Relaxed structures: TiAl3

The amount of Ru in TiAl3 was varied, by putting it in place of one Ti atom in cells of 36 and 16 atoms. In each cell the atoms and the lattice relaxed.

TiAl3 (Pm-3m), relaxed in GAM (VASP):
{"group": "Pm-3m", "cell": {"a": 3.929}, "sites": [["Al", "3c", 0, 0.5, 0.5], ["Ti", "1a", 0, 0, 0]]}

Ru substituting for Ti in TiAl3 (Pm-3m), 11.1% Ru, relaxed in r2SCAN (our DFT code):
{"group": "R-3", "cell": {"a": 9.663, "c": 20.514}, "sites": [["Al", "9e", 0, 0.5, 0], ["Al", "18f", 0.0001, 0.1634, 0.1088], ["Al", "18f", 0.0035, 0.8336, 0.5566], ["Al", "18f", 0.0035, 0.1697, 0.7786], ["Al", "18f", 0.0058, 0.5027, 0.6662], ["Ru", "3a", 0, 0, 0], ["Ti", "6c", 0, 0, 0.3325], ["Ti", "18f", 0.0011, 0.6606, 0.1119]]}

Ru substituting for Ti in TiAl3 (Pm-3m), 11.1% Ru, relaxed in PBEsol (our DFT code):
{"group": "R-3", "cell": {"a": 9.646, "c": 20.478}, "sites": [["Al", "9e", 0, 0.5, 0], ["Al", "18f", 0.0001, 0.1634, 0.1088], ["Al", "18f", 0.0034, 0.8338, 0.5566], ["Al", "18f", 0.0035, 0.1696, 0.7786], ["Al", "18f", 0.0059, 0.5027, 0.6662], ["Ru", "3a", 0, 0, 0], ["Ti", "6c", 0, 0, 0.3324], ["Ti", "18f", 0.0012, 0.6604, 0.112]]}

Ru substituting for Ti in TiAl3 (Pm-3m), 11.1% Ru, relaxed in GAM (VASP):
{"group": "R-3", "cell": {"a": 9.603, "c": 20.387}, "sites": [["Al", "9e", 0, 0.5, 0], ["Al", "18f", 0, 0.164, 0.1092], ["Al", "18f", 0.0028, 0.1691, 0.7785], ["Al", "18f", 0.0029, 0.8339, 0.5564], ["Al", "18f", 0.0045, 0.5023, 0.6663], ["Ru", "3a", 0, 0, 0], ["Ti", "6c", 0, 0, 0.3324], ["Ti", "18f", 0.0007, 0.6616, 0.1119]]}

Ru substituting for Ti in TiAl3 (Pm-3m), 11.1% Ru, relaxed in r2SCAN+SOC (our DFT code):
{"group": "R-3", "cell": {"a": 9.663, "c": 20.515}, "sites": [["Al", "9e", 0, 0.5, 0], ["Al", "18f", 0.0001, 0.1634, 0.1088], ["Al", "18f", 0.0034, 0.8336, 0.5566], ["Al", "18f", 0.0035, 0.1697, 0.7786], ["Al", "18f", 0.0058, 0.5027, 0.6662], ["Ru", "3a", 0, 0, 0], ["Ti", "6c", 0, 0, 0.3325], ["Ti", "18f", 0.0011, 0.6606, 0.1119]]}

Ru substituting for Ti in TiAl3 (Pm-3m), 11.1% Ru, relaxed in HSE06 (our DFT code):
{"group": "R-3", "cell": {"a": 9.662, "c": 20.521}, "sites": [["Al", "9e", 0, 0.5, 0], ["Al", "18f", 0.0001, 0.1633, 0.1088], ["Al", "18f", 0.0038, 0.8337, 0.5566], ["Al", "18f", 0.0038, 0.17, 0.7787], ["Al", "18f", 0.0059, 0.5026, 0.6662], ["Ru", "3a", 0, 0, 0], ["Ti", "6c", 0, 0, 0.3325], ["Ti", "18f", 0.0013, 0.6606, 0.1117]]}

Ru substituting for Ti in TiAl3 (Pm-3m), 25% Ru, relaxed in r2SCAN (our DFT code):
{"group": "I4mm", "cell": {"a": 7.824, "c": 8.126}, "sites": [["Al", "8c", 0.2397, 0.2397, 0.0075], ["Al", "8d", 0, 0.2456, 0.2628], ["Al", "8d", 0, 0.2584, 0.75], ["Ru", "2a", 0, 0, 0.922], ["Ti", "2a", 0, 0, 0.5082], ["Ti", "4b", 0, 0.5, 0.0108]]}

Ru substituting for Ti in TiAl3 (Pm-3m), 25% Ru, relaxed in PBEsol (our DFT code):
{"group": "I4mm", "cell": {"a": 7.804, "c": 8.137}, "sites": [["Al", "8c", 0.2385, 0.2385, 0.0078], ["Al", "8d", 0, 0.2455, 0.2636], ["Al", "8d", 0, 0.2592, 0.7491], ["Ru", "2a", 0, 0, 0.9194], ["Ti", "2a", 0, 0, 0.5081], ["Ti", "4b", 0, 0.5, 0.0117]]}

Ru substituting for Ti in TiAl3 (Pm-3m), 25% Ru, relaxed in WC (GPAW):
{"group": "I4mm", "cell": {"a": 7.82, "c": 8.139}, "sites": [["Al", "8c", 0.2388, 0.2388, 0.0078], ["Al", "8d", 0, 0.2454, 0.2633], ["Al", "8d", 0, 0.2595, 0.7493], ["Ru", "2a", 0, 0, 0.92], ["Ti", "2a", 0, 0, 0.5083], ["Ti", "4b", 0, 0.5, 0.0113]]}

Ru substituting for Ti in TiAl3 (Pm-3m), 25% Ru, relaxed in GAM (VASP):
{"group": "I4mm", "cell": {"a": 7.828, "c": 7.843}, "sites": [["Al", "8c", 0.2488, 0.2488, 0.0029], ["Al", "8d", 0, 0.2466, 0.2531], ["Al", "8d", 0, 0.2529, 0.7533], ["Ru", "2a", 0, 0, 0.9789], ["Ti", "2a", 0, 0, 0.5088], ["Ti", "4b", 0, 0.5, 0.0041]]}

Ru substituting for Ti in TiAl3 (Pm-3m), 25% Ru, relaxed in r2SCAN+SOC (our DFT code):
{"group": "I4mm", "cell": {"a": 7.823, "c": 8.124}, "sites": [["Al", "8c", 0.24, 0.24, 0.0075], ["Al", "8d", 0, 0.2455, 0.2626], ["Al", "8d", 0, 0.2584, 0.7501], ["Ru", "2a", 0, 0, 0.9224], ["Ti", "2a", 0, 0, 0.5082], ["Ti", "4b", 0, 0.5, 0.0108]]}

Ru substituting for Ti in TiAl3 (Pm-3m), 25% Ru, relaxed in HSE06 (our DFT code):
{"group": "I4mm", "cell": {"a": 7.81, "c": 8.211}, "sites": [["Al", "8c", 0.2358, 0.2358, 0.0085], ["Al", "8d", 0, 0.2462, 0.2667], ["Al", "8d", 0, 0.2595, 0.7479], ["Ru", "2a", 0, 0, 0.9089], ["Ti", "2a", 0, 0, 0.505], ["Ti", "4b", 0, 0.5, 0.0134]]}
